Relaxed structures from a DFT study of gaseous AlH(OH2); name: aquahydridoaluminium

They can include metastable forms and fragments. An ion may have rearranged or come apart. Learned potentials proposed many of the starting structures.

The cation of AlH(OH2) (1 Al, 3 H and 1 O atoms, charge +1, doublet), relaxed in ωB97X-D3(BJ):
5
pbc="F F F"
Al -0.476 -0.521 -1.151
H 1.019 -0.715 -1.613
O -0.239 0.26 0.585
H 0.631 0.444 0.977
H -0.936 0.532 1.202

The anion of AlH(OH2) (1 Al, 3 H and 1 O atoms, charge -1, doublet), relaxed in ωB97X-D3(BJ):
5
pbc="F F F"
Al -0.191 -2.136 -0.184
H 0.661 -1.024 0.806
O -0.094 1.458 -0.144
H 0.28 0.682 0.316
H -0.657 1.02 -0.794
